Relaxed structures from a DFT study of an O vacancy holding one H in amorphous In2O3

They can include metastable forms and reference structures, such as a clean host or a free molecule. Learned potentials proposed many of the starting structures, and made any amorphous part.

A periodic cell (1 H, 72 In and 107 O atoms, charge +1), relaxed in r2SCAN:
180
Lattice="13.4333 0 0 0 13.4333 0 0 0 13.4333" pbc="T T T"
In 9.876 6.674 0.126
In 13.057 8.032 0.125
In 2.052 10.75 0.147
O 11.967 0.288 0.211
In 9.737 10.026 0.186
O 5.529 7.304 0.336
In 7.538 1.134 0.375
O 6.792 3.064 0.38
O 1.076 3.984 0.453
O 4.017 4.655 0.835
In 12.527 4.752 0.894
In 12.633 11.723 0.966
O 3.049 12.362 1.009
O 11.088 8.375 1.115
O 0.484 9.65 1.151
O 5.982 13.349 1.302
In 2.716 2.887 1.447
In 8.052 4.34 1.402
In 7.226 8.294 1.382
O 6.039 10.079 1.398
O 1.102 1.395 1.53
O 3.405 9.601 1.459
In 10.577 1.074 1.657
O 12.064 2.804 1.712
O 8.396 6.513 1.702
In 7.451 11.732 1.74
O 10.81 5.33 2.001
O 0.003 6.496 1.956
O 8.626 9.865 2.001
O 8.648 0.167 2.132
In 4.926 6.179 2.138
In 1.922 8.275 2.089
O 10.989 11.593 2.318
O 9.232 2.883 2.44
O 0.327 12.181 2.683
In 2.09 13.24 2.669
O 3.577 1.485 2.795
O 2.979 6.596 2.763
In 11.406 7.143 2.799
O 6.614 4.944 2.954
In 4.595 10.526 2.958
O 1.749 3.566 3.237
O 6.228 7.618 3.236
In 5.271 0.338 3.341
O 6.561 1.978 3.297
In 13.397 2.136 3.275
In 10.125 10 3.45
O 11.599 0.866 3.539
In 1.229 5.586 3.461
O 6.283 11.821 3.537
In 10.691 3.818 3.635
In 8.447 1.385 3.918
In 7.997 6.54 3.9
O 3.599 12.233 3.861
O 1.252 8.684 4.015
O 9.772 7.887 4.062
In 12.199 12.352 4.074
In 5.994 3.594 4.418
O 12.641 3.808 4.381
O 1.264 0.961 4.542
In 2.986 2.395 4.647
O 12.367 6.918 4.559
O 4.341 9.364 4.644
O 11.862 10.372 4.607
O 9.455 5.163 4.765
O 4.145 4.238 4.909
O 9.119 10.833 5.013
O 9.815 2.451 5.175
In 12.934 8.809 5.241
O 7.792 0.144 5.435
O 4.646 1.081 5.353
O 1.415 5.706 5.448
H 6.907 9.571 5.429
In 7.194 11.566 5.413
In 5.749 8.14 5.609
In 2.576 8.869 5.576
O 7.15 6.604 5.878
In 10.711 6.627 5.858
In 3.619 12.396 6.008
O 7.036 2.997 6.078
O 12.356 13.059 6.181
In 0.189 4.176 6.302
O 2.094 3.072 6.432
In 10.999 1.452 6.536
In 3.176 5.275 6.492
O 2.356 10.775 6.523
In 0.685 0.735 6.649
In 8.682 4.048 6.608
O 3.81 7.36 6.595
In 6.387 0.978 6.723
O 11.225 8.499 6.731
In 9.477 9.802 6.742
O 5.536 12.14 6.729
O 0.796 8.578 6.82
O 12.26 5.593 6.993
O 12.827 2.366 7.109
O 2.605 0.302 7.239
O 9.524 5.833 7.434
O 7.828 11.056 7.382
In 3.253 2.179 7.926
O 10.054 3.046 7.904
O 6.053 8.347 7.904
O 1.572 5.398 7.999
In 7.686 6.903 8.026
O 10.397 0.224 8.122
In 0.316 6.982 8.07
O 5.269 1.911 8.25
O 10.454 10.905 8.244
O 3.994 4.473 8.335
In 1.471 10.151 8.33
O 9.023 8.498 8.409
In 6.06 10.668 8.419
In 12.047 12.255 8.4
O 7.634 0.647 8.549
O 7.385 4.779 8.582
In 11.068 4.852 8.577
In 4.083 7.989 8.69
O 0.168 0.281 8.802
In 8.859 12.161 8.843
In 11.148 8.782 8.923
O 4.147 10.057 8.963
O 12.871 10.226 8.981
O 1.923 8.211 9.134
In 5.695 3.867 9.291
In 9.386 1.627 9.415
O 12.145 6.945 9.393
O 1.996 2.673 9.505
O 12.841 4.148 9.532
In 13.088 2.139 9.67
In 2.388 4.848 9.806
O 5.594 12.308 9.808
O 1.856 11.404 9.894
In 6.133 0.872 10.038
O 7.712 10.674 10.028
O 7.65 6.95 10.301
O 3.897 6.929 10.514
O 10.352 4.976 10.561
In 3.809 11.395 10.608
O 12.137 12.403 10.589
O 11.154 1.713 10.681
In 8.229 4.965 10.709
In 8.401 8.849 10.741
O 9.004 13.118 10.715
O 4.997 2.473 10.762
O 8.374 2.865 10.756
O 10.506 9.244 10.879
In 0.875 12.895 10.885
In 12.477 5.53 11.079
O 1.153 5.969 11.172
In 1.968 8.044 11.248
In 12.352 10.408 11.209
In 2.836 2.006 11.336
O 6.122 4.922 11.318
O 3.1 13.34 11.406
O 0.688 1.486 11.543
In 5.772 6.966 11.542
O 3.191 4.162 11.644
O 6.188 8.971 11.586
In 7.047 11.853 11.614
O 0.023 8.756 11.67
In 10.7 13.278 11.925
In 10.177 3.165 12.006
O 3.064 9.721 12.003
O 6.443 0.429 12.108
O 5.075 11.453 12.394
O 12.157 3.67 12.517
O 0.485 11.702 12.622
In 5.145 3.576 12.665
O 9.024 4.833 12.937
O 11.915 6.364 12.915
O 8.662 8.321 12.937
O 11.223 11.167 12.874
In 2.305 5.434 13.053
O 9.565 1.45 13.191
In 4.87 9.469 13.168
O 8.303 11.589 13.246
In 4.461 13.333 13.22
O 3.782 1.957 13.276
In 13.258 1.986 13.387
O 1.85 7.41 13.424

A periodic cell (1 H, 72 In and 107 O atoms, charge +1), relaxed in HSE06:
180
Lattice="13.4333 0 0 0 13.4333 0 0 0 13.4333" pbc="T T T"
In 13.08 8.019 0.102
O 11.935 0.291 0.195
In 9.899 6.716 0.154
In 2.049 10.739 0.16
O 5.556 7.313 0.347
In 7.532 1.138 0.366
O 6.802 3.076 0.365
O 1.082 3.967 0.436
In 9.815 10.158 0.415
O 4.009 4.654 0.801
In 12.536 4.74 0.89
In 12.614 11.734 0.909
O 3.043 12.358 1.009
O 11.138 8.313 1.137
O 0.514 9.607 1.141
O 5.973 13.376 1.312
In 2.711 2.859 1.426
In 8.057 4.357 1.377
In 7.24 8.319 1.384
O 6.003 10.091 1.427
O 1.096 1.38 1.511
O 3.395 9.6 1.48
In 10.549 1.143 1.617
O 12.071 2.787 1.689
O 8.398 6.504 1.699
In 7.402 11.741 1.764
O 10.848 5.318 2.027
O 0.046 6.443 1.981
O 8.652 0.185 2.13
In 4.956 6.19 2.104
In 1.925 8.267 2.093
O 8.538 9.867 2.11
O 10.916 11.263 2.067
O 9.226 2.912 2.436
O 0.292 12.169 2.639
O 3.024 6.61 2.746
In 2.073 13.221 2.655
O 3.556 1.463 2.795
In 11.463 7.117 2.811
O 6.598 4.939 2.944
In 4.58 10.516 2.987
In 13.374 2.103 3.245
O 1.758 3.53 3.213
O 6.251 7.609 3.219
O 6.544 1.979 3.329
In 5.253 0.347 3.356
O 11.601 0.758 3.436
In 1.332 5.548 3.413
In 10.09 9.956 3.512
O 6.251 11.845 3.56
In 10.666 3.834 3.654
In 8.434 1.382 3.906
In 7.997 6.546 3.893
O 3.563 12.215 3.875
O 1.266 8.697 4.024
O 9.785 7.864 4.055
In 12.287 12.366 4.123
In 5.983 3.608 4.417
O 12.608 3.727 4.376
O 1.222 0.932 4.511
In 2.963 2.368 4.643
O 12.356 6.956 4.592
O 11.876 10.412 4.565
O 4.342 9.33 4.651
O 9.448 5.168 4.788
O 4.132 4.186 4.965
O 9.111 10.86 5.041
O 9.827 2.407 5.137
In 12.937 8.84 5.23
O 7.752 0.168 5.432
O 4.631 1.08 5.359
O 1.435 5.639 5.4
In 7.177 11.594 5.432
H 6.899 9.604 5.457
In 5.763 8.152 5.63
In 2.58 8.853 5.588
O 7.162 6.63 5.871
In 10.699 6.652 5.871
In 3.608 12.373 6.016
O 7.037 3.034 6.074
O 12.371 13.085 6.177
In 0.166 4.171 6.254
O 2.035 2.985 6.425
In 3.169 5.277 6.502
In 10.978 1.474 6.553
In 8.658 4.091 6.623
O 3.795 7.349 6.617
O 2.386 10.733 6.56
In 0.677 0.793 6.651
In 6.38 1.015 6.725
O 11.218 8.541 6.695
O 5.516 12.135 6.736
O 0.782 8.57 6.81
In 9.45 9.844 6.765
O 12.248 5.578 6.976
O 12.79 2.388 7.096
O 2.582 0.284 7.208
O 9.525 5.838 7.449
O 7.815 11.107 7.412
In 3.256 2.144 7.896
O 10.021 3.06 7.891
O 6.045 8.341 7.896
O 1.539 5.38 7.958
In 7.688 6.935 8.041
O 10.396 0.245 8.125
In 0.326 6.984 8.058
O 10.449 10.939 8.245
O 5.26 1.925 8.253
O 9.024 8.507 8.334
In 1.454 10.145 8.342
O 3.939 4.455 8.35
In 6.07 10.695 8.441
In 12.045 12.273 8.395
O 7.627 0.672 8.565
O 7.333 4.836 8.609
In 11.089 4.829 8.56
In 4.09 8.006 8.701
O 0.151 0.296 8.782
In 11.133 8.753 8.863
O 12.86 10.23 8.947
In 8.862 12.173 8.873
O 4.202 10.054 9.019
O 1.932 8.216 9.13
In 5.65 3.906 9.312
In 9.379 1.639 9.419
O 12.163 6.939 9.361
O 2.005 2.6 9.489
O 12.863 4.123 9.552
In 13.07 2.111 9.696
In 2.254 4.738 9.766
O 5.604 12.314 9.828
O 1.877 11.415 9.88
In 6.132 0.871 10.043
O 7.74 10.677 10.074
O 7.7 7 10.346
O 10.37 4.978 10.531
O 3.951 7.046 10.563
In 3.817 11.399 10.621
O 12.175 12.391 10.571
O 11.15 1.714 10.678
O 8.408 2.911 10.745
In 8.238 4.998 10.703
O 9.026 13.142 10.714
O 5.026 2.482 10.767
O 10.535 9.181 10.797
In 8.438 8.887 10.88
In 0.88 12.87 10.897
In 12.465 5.54 11.063
O 1.15 5.96 11.13
In 1.994 8.042 11.247
In 12.308 10.368 11.153
In 2.852 1.986 11.331
O 6.12 4.955 11.324
O 3.111 13.338 11.414
O 0.694 1.463 11.543
O 3.165 4.14 11.591
In 5.804 7.004 11.56
O 0.057 8.787 11.672
O 6.273 8.989 11.704
In 7.051 11.841 11.653
In 10.725 13.268 11.895
In 10.177 3.184 11.998
O 3.072 9.726 12.029
O 6.455 0.419 12.108
O 5.074 11.461 12.402
O 12.152 3.658 12.52
In 5.149 3.588 12.658
O 0.509 11.724 12.653
O 11.204 11.18 12.767
O 9.053 4.879 12.929
O 11.941 6.351 12.911
In 2.298 5.403 13.007
O 8.764 8.427 13.03
O 9.546 1.485 13.179
In 4.869 9.488 13.194
In 4.459 13.328 13.233
O 3.794 1.957 13.264
O 8.284 11.603 13.304
In 13.252 1.972 13.375
O 1.848 7.368 13.402

A periodic cell (72 In and 108 O atoms), relaxed in r2SCAN:
180
Lattice="13.4333 0 0 0 13.4333 0 0 0 13.4333" pbc="T T T"
In 13.104 8.062 0.068
In 9.767 10.035 0.121
O 11.966 0.332 0.204
In 9.911 6.686 0.193
In 2.068 10.775 0.171
In 7.556 1.162 0.344
O 6.814 3.074 0.267
O 5.568 7.381 0.343
O 1.071 3.995 0.421
O 3.957 4.695 0.727
In 12.554 4.777 0.855
In 12.642 11.799 0.956
O 3.04 12.414 0.956
O 11.166 8.427 1.057
O 0.528 9.65 1.148
O 6.008 13.388 1.302
In 2.729 2.898 1.415
In 7.968 4.402 1.366
In 7.291 8.327 1.421
O 6.097 10.123 1.443
O 1.107 1.414 1.504
O 3.464 9.628 1.528
In 10.574 1.086 1.684
O 12.05 2.847 1.704
In 7.509 11.784 1.749
O 8.434 6.542 1.774
O 0.094 6.544 1.929
O 10.896 5.424 1.972
O 8.697 9.93 1.962
In 4.904 6.234 2.05
In 1.947 8.29 2.087
O 8.622 0.274 2.161
O 11.014 11.729 2.341
O 9.2 3.001 2.418
O 6.382 4.915 2.649
O 0.371 12.18 2.652
In 2.128 13.239 2.656
O 3.574 1.467 2.766
O 3.013 6.632 2.802
In 11.559 7.225 2.77
In 4.713 10.465 3.068
In 13.425 2.171 3.245
O 1.798 3.571 3.206
In 5.31 0.409 3.326
O 6.308 7.695 3.275
O 6.459 2.149 3.385
In 1.244 5.575 3.449
In 10.185 10.087 3.431
O 11.66 0.917 3.531
In 10.721 3.9 3.579
O 6.347 11.877 3.566
O 3.638 12.184 3.837
In 8.364 1.6 3.936
O 9.972 7.984 3.938
In 8.123 6.751 4.031
O 1.392 8.814 4.036
In 12.275 12.419 4.076
O 12.695 3.884 4.318
O 1.273 0.944 4.506
In 6.058 3.959 4.484
In 3.008 2.374 4.633
O 12.497 6.979 4.558
O 11.937 10.431 4.573
O 9.545 5.272 4.75
O 4.67 9.408 4.884
O 4.106 4.132 5.041
O 9.038 10.76 4.97
O 9.88 2.55 5.107
In 13.014 8.884 5.231
O 4.609 1.004 5.363
O 1.431 5.677 5.427
O 6.706 5.784 5.441
In 7.289 11.729 5.42
O 7.906 0.256 5.46
In 5.838 7.787 5.646
In 2.731 8.918 5.582
In 10.785 6.676 5.835
O 7.139 2.939 5.97
O 8.001 7.997 5.955
In 3.652 12.446 5.978
O 12.381 13.113 6.164
In 0.178 4.185 6.282
O 1.984 2.929 6.425
In 10.958 1.481 6.491
In 3.161 5.279 6.503
O 2.452 10.786 6.538
In 0.704 0.824 6.647
In 8.62 4.156 6.585
O 3.791 7.319 6.59
In 6.402 1.055 6.687
O 11.245 8.519 6.729
In 9.308 9.572 6.672
O 5.584 12.208 6.711
O 0.862 8.607 6.806
O 12.256 5.6 6.989
O 12.76 2.405 7.123
O 2.603 0.271 7.269
O 7.773 10.952 7.326
O 9.539 5.869 7.425
In 3.276 2.159 7.892
O 9.99 3.065 7.873
O 1.498 5.389 7.941
O 6.026 8.131 7.869
In 0.305 7.029 8.047
O 10.382 0.233 8.076
In 7.79 6.973 8.062
O 10.428 10.888 8.097
O 5.301 1.991 8.217
In 1.494 10.161 8.309
In 12.026 12.256 8.33
O 3.894 4.461 8.363
In 6.014 10.792 8.393
O 7.623 0.61 8.52
In 11.066 4.817 8.542
O 7.354 4.841 8.573
O 9.08 8.522 8.629
In 4.1 7.954 8.705
O 0.152 0.276 8.771
In 8.874 12.12 8.775
In 11.168 8.877 8.917
O 12.888 10.281 8.947
O 4.209 10.028 8.991
O 1.953 8.215 9.12
In 5.637 3.96 9.3
In 9.365 1.621 9.382
O 12.149 7.004 9.379
O 1.955 2.577 9.45
O 12.882 4.159 9.536
In 13.045 2.121 9.644
In 2.16 4.716 9.753
O 5.544 12.368 9.792
O 1.874 11.382 9.898
In 6.145 0.917 10.012
O 7.692 10.718 9.985
O 7.663 6.969 10.37
O 10.353 4.972 10.521
O 11.131 1.732 10.65
O 3.943 7.056 10.609
In 3.82 11.395 10.63
O 12.131 12.43 10.557
O 4.983 2.493 10.733
O 8.367 2.876 10.733
In 8.217 4.98 10.713
In 8.434 8.892 10.745
O 9.02 13.113 10.663
In 0.879 12.903 10.845
O 10.543 9.354 10.921
In 12.44 5.583 11.04
O 1.127 5.999 11.131
In 2.031 8.074 11.239
In 12.395 10.461 11.224
In 2.827 1.989 11.309
O 6.087 4.964 11.305
O 3.092 13.339 11.396
O 0.671 1.488 11.523
O 3.115 4.131 11.55
In 5.823 7.041 11.571
O 0.079 8.8 11.626
O 6.275 9.052 11.647
In 7.078 11.885 11.593
In 10.695 13.293 11.909
In 10.165 3.18 11.996
O 3.103 9.762 12.044
O 6.459 0.453 12.079
O 5.114 11.493 12.397
O 12.144 3.685 12.493
In 5.124 3.597 12.63
O 0.495 11.713 12.604
O 9.026 4.877 12.924
O 11.944 6.389 12.894
O 11.242 11.233 12.885
In 2.282 5.435 12.965
O 8.696 8.317 12.955
O 9.583 1.458 13.179
O 3.789 1.971 13.249
In 4.918 9.53 13.212
O 8.336 11.644 13.232
In 4.487 13.36 13.211
In 13.255 2.012 13.368
O 1.887 7.423 13.391

A periodic cell (1 H, 72 In and 107 O atoms, charge +1), relaxed in r2SCAN:
180
Lattice="13.4333 0 0 0 13.4333 0 0 0 13.4333" pbc="T T T"
O 1.867 7.428 0.007
In 9.925 6.655 0.14
In 13.097 8.023 0.103
O 11.955 0.279 0.221
In 9.761 10.003 0.188
In 2.039 10.745 0.175
In 7.537 1.132 0.371
O 6.779 3.06 0.374
O 1.089 3.965 0.445
O 5.494 7.282 0.356
O 4 4.644 0.868
In 12.553 4.736 0.883
In 12.614 11.714 0.978
O 3.027 12.375 1
O 11.13 8.351 1.089
O 0.473 9.644 1.177
In 7.218 8.271 1.311
O 5.99 13.332 1.297
In 2.715 2.864 1.45
In 8.048 4.339 1.371
O 6.039 10.062 1.42
O 1.093 1.37 1.537
O 3.4 9.61 1.514
In 10.571 1.122 1.633
O 12.072 2.807 1.723
O 8.39 6.512 1.679
In 7.458 11.712 1.718
O 10.846 5.346 1.99
O 0.061 6.48 1.97
O 8.616 9.827 1.963
O 8.669 0.156 2.124
In 4.914 6.169 2.139
In 1.905 8.295 2.149
O 9.234 2.892 2.422
O 10.987 11.47 2.37
O 0.299 12.158 2.702
In 2.08 13.211 2.682
O 3.578 1.463 2.796
O 2.991 6.634 2.821
In 11.502 7.147 2.782
O 6.63 4.95 2.927
In 4.628 10.51 2.986
O 1.746 3.527 3.238
In 5.275 0.321 3.317
O 6.587 1.946 3.284
In 13.396 2.106 3.286
O 6.217 7.61 3.28
O 11.588 0.838 3.506
In 1.277 5.546 3.467
In 10.023 9.941 3.497
O 6.32 11.825 3.539
In 10.705 3.813 3.615
O 3.619 12.221 3.847
In 8.474 1.377 3.91
In 8.056 6.544 3.852
O 9.842 7.825 4
O 1.323 8.905 4.069
In 12.169 12.336 4.085
In 6.012 3.583 4.364
O 12.632 3.764 4.401
O 1.284 0.935 4.556
O 12.442 7.049 4.563
In 3 2.361 4.655
O 4.156 4.2 4.834
O 9.499 5.162 4.751
O 4.535 9.496 4.794
O 11.609 10.457 4.837
O 8.57 10.201 4.959
O 9.836 2.441 5.157
In 12.933 8.959 5.239
O 4.693 1.033 5.344
In 7.127 11.628 5.449
O 7.852 0.141 5.466
O 1.371 5.668 5.45
In 5.634 7.889 5.524
In 2.624 9.105 5.654
O 7.24 6.619 5.825
In 10.766 6.638 5.826
O 7.067 3.022 6.032
In 3.581 12.457 6.003
O 12.328 13.078 6.173
In 0.188 4.137 6.315
O 2.146 3.119 6.421
O 1.95 11.142 6.381
In 11.031 1.478 6.539
In 3.154 5.197 6.454
O 3.84 7.175 6.465
In 8.704 4.085 6.586
In 0.711 0.62 6.667
In 6.426 1.049 6.718
O 5.471 12.04 6.739
O 11.211 8.492 6.755
O 0.765 8.631 6.809
In 9.452 9.761 6.764
O 12.27 5.582 6.969
O 12.89 2.319 7.133
O 2.657 0.401 7.268
H 3.37 9.474 7.324
O 9.538 5.872 7.408
O 7.826 11.079 7.363
O 6.064 8.386 7.673
O 10.072 3.074 7.88
In 3.265 2.252 7.973
O 1.595 5.418 8.018
In 7.686 6.938 7.994
In 0.327 6.992 8.02
O 10.402 0.244 8.118
O 5.301 1.936 8.247
O 10.431 10.923 8.204
O 4.009 4.428 8.327
In 1.404 10.194 8.26
In 6.088 10.646 8.444
In 12.026 12.263 8.408
O 7.65 0.665 8.53
In 4.013 8.041 8.53
O 9.018 8.508 8.459
O 7.395 4.811 8.55
In 11.063 4.899 8.573
O 0.184 0.247 8.814
In 8.854 12.18 8.843
In 11.159 8.779 8.931
O 12.842 10.258 8.996
O 1.869 8.254 9.128
In 5.726 3.883 9.294
In 9.398 1.654 9.395
O 12.157 6.937 9.37
O 4.464 9.879 9.397
O 1.983 2.728 9.537
O 12.81 4.144 9.52
In 13.119 2.143 9.652
In 2.472 4.936 9.819
O 1.924 11.4 9.834
O 5.625 12.342 9.812
In 6.152 0.896 10.039
O 7.737 10.674 10.033
O 7.602 6.98 10.259
O 3.897 6.903 10.374
O 10.347 5.012 10.563
In 3.842 11.412 10.645
O 12.133 12.412 10.598
O 11.158 1.723 10.665
O 8.368 2.899 10.72
In 8.228 5.008 10.701
O 8.997 13.142 10.709
O 4.996 2.489 10.759
In 8.419 8.847 10.762
O 10.523 9.256 10.881
In 0.903 12.868 10.863
In 12.51 5.533 11.058
O 1.176 5.988 11.188
In 1.976 8.074 11.217
In 12.351 10.421 11.224
In 2.83 2.024 11.339
O 6.125 4.95 11.317
O 3.101 13.348 11.408
O 0.691 1.461 11.537
In 5.728 7.003 11.47
In 7.047 11.855 11.61
O 3.216 4.192 11.666
O 0.03 8.767 11.659
O 6.287 8.95 11.745
In 10.698 13.295 11.915
In 10.183 3.183 11.976
O 6.446 0.437 12.111
O 3.053 9.719 12.052
O 5.088 11.457 12.427
O 12.166 3.647 12.515
O 0.483 11.69 12.616
In 5.14 3.596 12.661
O 9.037 4.833 12.932
O 11.964 6.341 12.909
O 8.719 8.287 12.928
O 11.223 11.176 12.888
In 2.302 5.447 13.072
O 9.559 1.47 13.172
In 4.85 9.472 13.198
O 8.316 11.574 13.235
In 4.457 13.34 13.222
O 3.782 1.96 13.272
In 13.265 1.963 13.379

A periodic cell (1 H, 72 In and 107 O atoms, charge +1), relaxed in HSE06:
180
Lattice="13.4333 0 0 0 13.4333 0 0 0 13.4333" pbc="T T T"
In 13.116 8.012 0.114
O 11.942 0.293 0.197
In 9.94 6.684 0.151
In 2.039 10.737 0.182
In 7.536 1.132 0.344
In 9.786 10.064 0.301
O 6.793 3.063 0.363
O 1.095 3.959 0.442
O 5.516 7.294 0.355
O 4.002 4.641 0.848
In 12.558 4.734 0.883
In 12.609 11.742 0.944
O 3.015 12.379 0.987
O 11.159 8.329 1.114
O 0.512 9.611 1.182
In 8.062 4.35 1.347
In 7.231 8.286 1.312
O 5.987 13.354 1.301
In 2.718 2.848 1.443
O 6.032 10.067 1.433
O 1.098 1.369 1.525
O 3.408 9.619 1.523
In 10.562 1.155 1.605
O 12.083 2.799 1.7
O 8.4 6.514 1.672
In 7.43 11.725 1.73
O 10.868 5.339 2.006
O 0.075 6.444 1.995
O 8.592 9.844 2.014
O 8.667 0.176 2.116
In 4.94 6.184 2.101
In 1.929 8.301 2.159
O 10.983 11.392 2.308
O 9.232 2.913 2.421
O 0.29 12.171 2.665
In 2.08 13.204 2.671
O 3.575 1.453 2.808
O 3.024 6.635 2.787
In 11.515 7.131 2.796
O 6.628 4.951 2.898
In 4.632 10.501 3.006
O 1.756 3.51 3.224
In 5.268 0.32 3.334
O 6.573 1.944 3.332
In 13.388 2.089 3.262
O 6.242 7.598 3.255
O 11.585 0.805 3.444
In 1.354 5.529 3.43
In 10.021 9.934 3.53
In 10.691 3.821 3.619
O 6.313 11.835 3.554
In 8.059 6.562 3.843
O 3.607 12.21 3.846
In 8.47 1.372 3.888
O 9.836 7.83 3.995
In 12.169 12.33 4.047
O 1.334 8.866 4.084
In 6.009 3.615 4.338
O 12.601 3.703 4.395
O 1.269 0.936 4.536
O 12.409 7.067 4.586
In 2.989 2.339 4.66
O 4.499 9.405 4.747
O 9.506 5.174 4.755
O 11.663 10.454 4.779
O 4.155 4.153 4.867
O 8.615 10.302 4.996
O 9.823 2.417 5.145
In 12.947 8.954 5.239
O 4.7 0.993 5.371
O 1.378 5.622 5.412
O 7.797 0.184 5.471
In 7.111 11.666 5.478
In 5.616 7.868 5.552
In 2.62 9.094 5.67
O 7.256 6.662 5.814
In 10.755 6.661 5.846
O 7.054 3.119 6.033
In 3.566 12.434 6.008
O 12.312 13.097 6.14
In 0.164 4.135 6.268
O 2.133 3.106 6.418
O 1.96 11.102 6.403
In 11.024 1.482 6.538
In 3.138 5.174 6.463
O 3.85 7.13 6.494
In 0.679 0.639 6.649
In 8.732 4.103 6.564
In 6.448 1.177 6.708
O 11.182 8.525 6.743
O 5.398 11.83 6.698
O 0.752 8.616 6.82
In 9.421 9.792 6.8
O 12.262 5.572 6.965
O 12.874 2.33 7.102
O 2.622 0.401 7.224
H 3.381 9.435 7.327
O 9.535 5.868 7.416
O 7.808 11.119 7.396
O 6.055 8.364 7.687
O 10.059 3.081 7.868
In 3.245 2.232 7.961
O 1.591 5.42 8.011
In 7.683 6.945 8.008
In 0.336 6.987 8.032
O 10.394 0.261 8.116
O 5.276 1.942 8.247
O 10.417 10.954 8.214
O 3.981 4.407 8.344
In 1.389 10.187 8.274
O 9.007 8.512 8.442
In 6.072 10.628 8.443
In 12.011 12.278 8.423
O 7.636 0.707 8.536
In 4.006 8.039 8.548
O 7.358 4.847 8.591
In 11.073 4.884 8.568
O 0.157 0.26 8.802
In 11.156 8.77 8.9
In 8.842 12.194 8.864
O 12.83 10.268 8.985
O 1.864 8.262 9.147
In 5.697 3.905 9.314
In 9.397 1.665 9.397
O 12.168 6.94 9.355
O 4.486 9.858 9.435
O 1.99 2.697 9.54
O 12.805 4.128 9.537
In 13.121 2.134 9.673
In 2.431 4.895 9.809
O 1.933 11.413 9.827
O 5.617 12.333 9.804
In 6.127 0.876 10.027
O 7.747 10.679 10.066
O 7.633 7.005 10.295
O 3.914 6.926 10.391
O 10.357 5.027 10.547
In 3.842 11.402 10.645
O 12.154 12.399 10.605
O 11.164 1.73 10.661
O 8.417 2.933 10.722
In 8.234 5.024 10.698
O 9.024 13.164 10.7
O 5.023 2.488 10.764
In 8.442 8.866 10.809
O 10.539 9.232 10.83
In 0.904 12.852 10.875
In 12.501 5.543 11.052
O 1.172 5.976 11.17
In 1.978 8.067 11.229
In 12.325 10.395 11.209
In 2.842 2.011 11.34
O 6.126 4.966 11.33
O 3.113 13.348 11.406
O 0.699 1.445 11.541
In 5.742 7.023 11.466
O 3.209 4.173 11.647
In 7.036 11.835 11.632
O 0.044 8.786 11.686
O 6.314 8.95 11.797
In 10.719 13.316 11.889
In 10.194 3.202 11.969
O 6.454 0.417 12.098
O 3.055 9.71 12.072
O 5.08 11.458 12.426
O 12.167 3.649 12.519
O 0.494 11.694 12.633
In 5.145 3.6 12.66
O 9.064 4.863 12.931
O 11.977 6.341 12.911
O 11.22 11.168 12.866
O 8.776 8.349 12.969
In 2.301 5.423 13.051
O 9.554 1.492 13.164
In 4.854 9.48 13.21
In 4.455 13.333 13.228
O 3.792 1.958 13.269
O 8.296 11.579 13.265
In 13.269 1.967 13.374
O 1.867 7.392 13.429
